Relaxed structures: Cmcm TiSi2(010) on R-3m AgScO2(01-12)

8 cells of TiSi2(010) on 5 of AgScO2(01-12), with [001] along [20-2-1]; the film is strained by +1.9% and +1.0% in the plane and −0.6% along its normal. The learned potential PET-MAD placed the film on the substrate, for up to three pairs of terminations. DFT then relaxed up to 6 Å on each side of the interface, with the rest of the substrate held and the rest of the film rigid, and the same atoms of each slab alone.

The strained slab of Cmcm TiSi2(010) alone (64 Si and 32 Ti atoms), relaxed in r2SCAN+rVV10:
96
Lattice="3.1994 6.4604 0 -12.7975 6.4604 0 0 0 25.6" pbc="T T F"
Si -0.885 2.488 7.127
Si -4.083 4.101 7.128
Si -7.282 5.718 7.127
Si 0.715 5.717 7.127
Si -10.482 7.334 7.128
Si -2.483 7.331 7.128
Si -5.683 8.946 7.128
Si -8.884 10.56 7.128
Si -0.086 0.065 7.188
Si -3.283 1.679 7.188
Si -6.484 3.294 7.188
Si 1.513 3.295 7.188
Si -9.683 4.91 7.188
Si -1.684 4.909 7.188
Si -4.882 6.524 7.187
Si -8.082 8.139 7.188
Ti 0.715 1.679 9.244
Ti -2.484 3.294 9.244
Ti -5.683 4.909 9.244
Ti 2.315 4.909 9.244
Ti -8.883 6.524 9.244
Ti -0.884 6.524 9.244
Ti -4.084 8.139 9.244
Ti -7.283 9.754 9.244
Si -1.684 0.871 9.693
Si -4.884 2.486 9.693
Si -8.083 4.101 9.692
Si -0.085 4.101 9.692
Si -11.283 5.717 9.693
Si -3.284 5.716 9.693
Si -6.483 7.332 9.692
Si -9.683 8.947 9.693
Si -0.885 2.486 11.325
Si -4.084 4.101 11.325
Si -7.283 5.716 11.325
Si 0.715 5.716 11.325
Si -10.483 7.331 11.325
Si -2.484 7.332 11.325
Si -5.684 8.947 11.325
Si -8.883 10.562 11.325
Ti -0.085 0.064 11.924
Ti -3.284 1.679 11.924
Ti -6.484 3.294 11.924
Ti 1.515 3.294 11.924
Ti -9.683 4.909 11.924
Ti -1.684 4.909 11.924
Ti -4.884 6.524 11.924
Ti -8.083 8.139 11.924
Si -1.684 0.871 13.905
Si 0.716 1.679 13.897
Si -4.884 2.486 13.905
Si -2.484 3.294 13.897
Si -8.083 4.101 13.905
Si -0.085 4.101 13.905
Si -5.683 4.909 13.897
Si 2.315 4.909 13.897
Si -11.282 5.716 13.905
Si -3.284 5.716 13.905
Si -8.883 6.524 13.897
Si -0.884 6.524 13.897
Si -6.483 7.331 13.905
Si -4.084 8.139 13.897
Si -9.683 8.946 13.905
Si -7.283 9.754 13.897
Ti -0.887 2.482 15.856
Ti -4.086 4.097 15.856
Ti -7.286 5.712 15.856
Ti 0.713 5.712 15.856
Ti -10.485 7.327 15.856
Ti -2.487 7.327 15.856
Ti -5.686 8.943 15.856
Ti -8.885 10.558 15.856
Si -0.088 0.062 16.49
Si -3.287 1.677 16.49
Si -6.486 3.292 16.49
Si 1.512 3.292 16.49
Si -9.686 4.908 16.49
Si -1.687 4.908 16.49
Si -4.887 6.523 16.49
Si -8.086 8.138 16.49
Si 0.713 1.678 18.206
Si -2.486 3.293 18.206
Si -5.686 4.908 18.206
Si 2.312 4.908 18.206
Si -8.885 6.523 18.206
Si -0.887 6.523 18.206
Si -4.086 8.138 18.206
Si -7.286 9.754 18.206
Ti -1.687 0.869 18.378
Ti -4.886 2.484 18.378
Ti -8.086 4.099 18.378
Ti -0.087 4.099 18.378
Ti -11.285 5.714 18.378
Ti -3.287 5.714 18.378
Ti -6.486 7.329 18.378
Ti -9.685 8.944 18.378
